Relaxed surfaces of Ba3Bi2O6 (I4/mmm)

Miller indices refer to the conventional cell with roughly a = 4.6 Å, c = 20.6 Å. A slab's termination, or an adsorbate's site, needn't be the most stable one. Unless it was free, the lattice is the bulk crystal's, which may come from another functional.

A (101) slab (6 Ba, 4 Bi and 12 O atoms), relaxed in r2SCAN with the first 10 atoms held:
22
Lattice="4.5683 0 0 -2.2842 10.4416 0 0 0 23.8885" pbc="T T F"
O 2.284 1.844 10.129
Ba 0 3.596 10.522
O 0 6.047 11.071
Bi 0 8.087 11.528
O 2.284 8.098 11.531
O 0 1.344 12.358
Bi 2.284 1.355 12.36
O 2.284 3.396 12.818
Ba 2.284 5.846 13.367
O 0 7.598 13.76
Bi 2.284 2.497 8.078
O 0 2.112 8.338
O 2.284 4.394 8.868
Ba 2.284 6.811 9.2
O 0 8.539 9.325
Ba 2.284 10.426 9.777
Ba 2.284 9.457 14.111
O 2.284 0.903 14.563
Ba 0 2.632 14.689
O 0 5.048 15.02
O 2.284 7.33 15.551
Bi 0 6.945 15.811

A (101) slab (9 Ba, 6 Bi and 18 O atoms), relaxed in r2SCAN with the first 11 atoms held:
33
Lattice="4.5657 0 0 -2.2829 10.405 0 0 0 28.3343" pbc="T T F"
O 0 1.343 12.354
Bi 2.283 1.361 12.359
O 2.283 3.384 12.813
Ba 2.283 5.821 13.362
O 0 7.56 13.753
Ba 2.283 9.403 14.167
O 2.283 0.842 14.582
Ba 0 2.58 14.973
O 0 5.018 15.521
Bi 0 7.041 15.976
O 2.283 7.059 15.98
Bi 2.283 2.541 8.054
O 0 2.262 8.345
O 2.283 4.269 9.191
Ba 2.283 6.743 9.23
O 0 8.254 9.245
Ba 0 0.014 9.648
O 2.283 1.384 9.819
Ba 0 3.632 10.645
O 0 6.07 11.226
Bi 0 8.138 11.46
O 2.283 8.04 11.565
O 0 0.361 16.769
Bi 2.283 0.263 16.874
O 2.283 2.331 17.108
Ba 2.283 4.77 17.69
O 0 7.018 18.516
Ba 2.283 8.388 18.686
O 2.283 0.147 19.089
Ba 0 1.659 19.104
O 0 4.132 19.143
O 2.283 6.14 19.99
Bi 0 5.86 20.28

A (100) slab (15 Ba, 10 Bi and 30 O atoms), relaxed in r2SCAN with the first 11 atoms held:
55
Lattice="4.5657 0 0 0 20.3029 0 0 0 24.9314" pbc="T T F"
Ba 0 0 12.466
O 2.283 1.889 12.466
Ba 0 3.671 12.466
O 0 6.17 12.466
Bi 0 8.244 12.466
O 2.283 8.262 12.466
O 2.283 12.041 12.466
Bi 0 12.059 12.466
O 0 14.133 12.466
Ba 0 16.632 12.466
O 2.283 18.413 12.466
O 2.283 1.859 7.863
O 2.283 18.444 7.863
Ba 0 0 7.957
Bi 0 7.971 8.055
Bi 0 12.332 8.055
Ba 0 3.62 8.208
Ba 0 16.683 8.208
O 2.283 8.13 8.36
O 2.283 12.173 8.36
O 0 5.989 8.638
O 0 14.314 8.638
Bi 2.283 1.781 10.146
O 0 8.483 10.12
Ba 2.283 10.151 10.128
O 0 11.82 10.12
Bi 2.283 18.522 10.146
O 0 1.791 10.156
O 2.283 3.859 10.162
O 2.283 16.444 10.162
O 0 18.512 10.156
Ba 2.283 6.409 10.29
Ba 2.283 13.894 10.29
Ba 2.283 6.409 14.641
Ba 2.283 13.894 14.641
O 0 1.791 14.776
Bi 2.283 1.781 14.785
O 2.283 3.859 14.769
O 0 8.483 14.811
Ba 2.283 10.151 14.803
O 0 11.82 14.811
O 2.283 16.444 14.769
O 0 18.512 14.776
Bi 2.283 18.522 14.785
O 0 5.989 16.294
O 0 14.314 16.294
O 2.283 8.13 16.572
O 2.283 12.173 16.572
Ba 0 3.62 16.723
Ba 0 16.683 16.723
Bi 0 7.971 16.877
Bi 0 12.332 16.877
Ba 0 0 16.974
O 2.283 1.859 17.068
O 2.283 18.444 17.068

A (110) slab (12 Ba, 8 Bi and 24 O atoms), relaxed in r2SCAN with the first 18 atoms held:
44
Lattice="6.4569 0 0 -3.2284 10.1514 0 0 0 28.7138" pbc="T T F"
Ba 3.228 0 12.743
Bi 0 1.908 12.743
Ba 3.228 3.671 12.743
O 0 3.981 12.743
O 3.228 6.17 12.743
Ba 0 6.48 12.743
Bi 3.228 8.244 12.743
O 1.614 1.889 14.357
O 4.843 1.889 14.357
O -1.614 8.262 14.357
O 1.614 8.262 14.357
Ba 0 0 15.971
Bi 3.228 1.908 15.971
Ba 0 3.671 15.971
O 3.228 3.981 15.971
O 0 6.17 15.971
Ba 3.228 6.48 15.971
Bi 0 8.244 15.971
O 0.865 2.1 8.52
O -2.363 8.051 8.52
Bi 2.762 1.996 9.351
Bi -0.466 8.155 9.351
Ba 6.208 0 9.619
Ba -0.541 3.761 9.739
Ba 2.688 6.39 9.739
O 3.156 3.968 9.822
O -0.072 6.184 9.822
O 1.794 1.663 11.167
O 4.817 1.811 11.178
O 1.589 8.34 11.178
O -1.434 8.489 11.167
O 5.022 1.663 17.547
O 1.589 1.811 17.536
O -1.64 8.34 17.536
O 1.794 8.489 17.547
O -0.072 3.968 18.891
O 3.156 6.184 18.891
Ba 2.688 3.761 18.974
Ba -0.541 6.39 18.974
Ba 2.979 0 19.094
Bi -0.466 1.996 19.362
Bi 2.762 8.155 19.362
O 4.094 2.1 20.194
O 0.865 8.051 20.194

A (001) slab (12 Ba, 8 Bi and 24 O atoms), relaxed in r2SCAN with the first 22 atoms held:
44
Lattice="6.4569 0 0 0 6.4569 0 0 0 36.1029" pbc="T T F"
O 0 0 14.07
O 3.228 3.228 14.07
Ba 3.228 0 14.38
Ba 0 3.228 14.38
Bi 0 0 16.144
Bi 3.228 3.228 16.144
O 1.614 1.614 16.162
O 4.843 1.614 16.162
O 1.614 4.843 16.162
O 4.843 4.843 16.162
Ba 3.228 0 18.051
Ba 0 3.228 18.051
O 1.614 1.614 19.941
O 4.843 1.614 19.941
O 1.614 4.843 19.941
O 4.843 4.843 19.941
Bi 0 0 19.959
Bi 3.228 3.228 19.959
Ba 3.228 0 21.723
Ba 0 3.228 21.723
O 0 0 22.033
O 3.228 3.228 22.033
Ba 0 0 8.347
Bi 3.228 0 9.75
Bi 0 3.228 9.75
O 1.512 1.512 9.843
O 4.945 1.512 9.843
O 1.512 4.945 9.843
O 4.945 4.945 9.843
Ba 3.228 3.228 11.415
Ba 0 0 11.665
O 3.228 0 11.834
O 0 3.228 11.834
O 3.228 0 24.269
O 0 3.228 24.269
Ba 3.228 3.228 24.438
Ba 0 0 24.688
O 1.716 1.716 26.26
O 4.74 1.716 26.26
O 1.716 4.74 26.26
O 4.74 4.74 26.26
Bi 3.228 0 26.353
Bi 0 3.228 26.353
Ba 3.228 3.228 27.756

A (101) slab (15 Ba, 10 Bi and 30 O atoms), relaxed in r2SCAN with the first 21 atoms held:
55
Lattice="4.5657 0 0 -2.2829 10.405 0 0 0 37.2432" pbc="T T F"
O 2.283 0.842 14.582
Ba 0 2.58 14.973
O 0 5.018 15.521
Bi 0 7.041 15.976
O 2.283 7.059 15.98
O 0 0.341 16.809
Bi 2.283 0.359 16.813
O 2.283 2.382 17.268
Ba 2.283 4.82 17.816
O 0 6.558 18.207
Ba 2.283 8.402 18.622
O 0 10.245 19.036
Ba 0 1.578 19.427
O 0 4.016 19.975
Bi 0 6.039 20.43
O 2.283 6.057 20.434
O 2.283 9.744 21.263
Bi 0 9.762 21.267
O 2.283 1.38 21.722
Ba 2.283 3.818 22.271
O 0 5.556 22.662
Bi 2.283 2.44 8.113
O 0 2.179 8.413
Ba 2.283 6.63 9.205
O 0 8.002 9.227
O 2.283 4.148 9.284
Ba 2.283 10.317 9.69
O 2.283 1.217 9.828
Ba 0 3.535 10.72
O 0 5.96 11.435
Bi 0 8.047 11.469
O 2.283 7.937 11.551
O 0 1.198 12.433
Bi 2.283 1.248 12.439
O 2.283 3.302 12.806
Ba 2.283 5.801 13.324
O 0 7.737 13.805
Ba 2.283 9.314 14.201
Ba 2.283 7.489 23.042
O 0 9.066 23.438
Ba 0 0.597 23.919
O 0 3.096 24.437
Bi 0 5.15 24.804
O 2.283 5.2 24.81
O 2.283 8.866 25.692
O 2.283 0.438 25.809
Bi 0 8.756 25.775
Ba 2.283 2.863 26.523
O 0 5.181 27.416
Ba 2.283 6.486 27.553
O 0 2.25 27.959
O 0 8.801 28.016
Ba 2.283 10.173 28.038
O 2.283 4.219 28.831
Bi 0 3.958 29.13
